Relaxed structures from a DFT study of the reaction MoO2Br2* → MoOBr2* + O* on Mo(110) precovered with 7.1 NH per nm²

They can include metastable forms and reference structures, such as a clean host or a free molecule. Learned potentials proposed many of the starting structures, and made any amorphous part.

A slab (H8Mo64N8), relaxed in rev-vdW-DF2 with the first 32 atoms held:
80
Lattice="10.9074 0 0 -3.6358 10.2836 0 0 0 25" pbc="T T F"
Mo 0 0 6
Mo 2.727 0 6
Mo 5.454 0 6
Mo 8.181 0 6
Mo -0.909 2.571 6
Mo 1.818 2.571 6
Mo 4.545 2.571 6
Mo 7.272 2.571 6
Mo -1.818 5.142 6
Mo 0.909 5.142 6
Mo 3.636 5.142 6
Mo 6.363 5.142 6
Mo -2.727 7.713 6
Mo 0 7.713 6
Mo 2.727 7.713 6
Mo 5.454 7.713 6
Mo 0.909 1.285 8.226
Mo 3.636 1.285 8.226
Mo 6.363 1.285 8.226
Mo 9.089 1.285 8.226
Mo 0 3.856 8.226
Mo 2.727 3.856 8.226
Mo 5.454 3.856 8.226
Mo 8.181 3.856 8.226
Mo -0.909 6.427 8.226
Mo 1.818 6.427 8.226
Mo 4.545 6.427 8.226
Mo 7.272 6.427 8.226
Mo -1.818 8.998 8.226
Mo 0.909 8.998 8.226
Mo 3.636 8.998 8.226
Mo 6.363 8.998 8.226
Mo 2.746 0.046 10.439
Mo 9.964 2.584 10.435
Mo 6.406 5.08 10.444
Mo -2.696 7.682 10.445
Mo 0.001 7.749 10.428
Mo 2.722 7.724 10.434
Mo 4.547 10.223 10.419
Mo 5.44 0.004 10.472
Mo 7.282 2.523 10.461
Mo 1.797 2.613 10.497
Mo 4.572 2.57 10.502
Mo -1.802 5.132 10.473
Mo 0.886 5.199 10.457
Mo 3.641 5.154 10.489
Mo 5.498 7.651 10.474
Mo -3.618 10.264 10.496
Mo 9.094 0.976 12.632
Mo 0.771 1.464 12.646
Mo 4.596 6.376 12.585
Mo 6.48 8.826 12.625
Mo 3.731 8.868 12.554
Mo 6.463 1.148 12.738
Mo 8.18 3.512 12.728
Mo 2.671 3.94 12.665
Mo -0.109 4.112 12.723
Mo 7.304 6.144 12.669
Mo 1.747 6.491 12.687
Mo -0.993 6.799 12.681
Mo 1.023 9.021 12.687
Mo -1.668 9.319 12.67
Mo 3.636 1.354 12.794
Mo 5.392 3.792 12.756
N 9.064 5.175 13.729
N 8.123 7.826 13.695
N 9.998 2.446 13.792
N 5.008 0.292 13.991
N 2.072 0.613 14.012
N 6.722 2.8 14.022
N 3.903 3.046 14.017
N 1.381 4.908 13.991
H 8.125 7.793 14.727
H 9.967 2.427 14.82
H 9.033 5.23 14.76
H 5.049 0.27 15.016
H 2.074 0.601 15.04
H 6.644 2.73 15.044
H 3.913 3.046 15.043
H 1.42 4.955 15.016
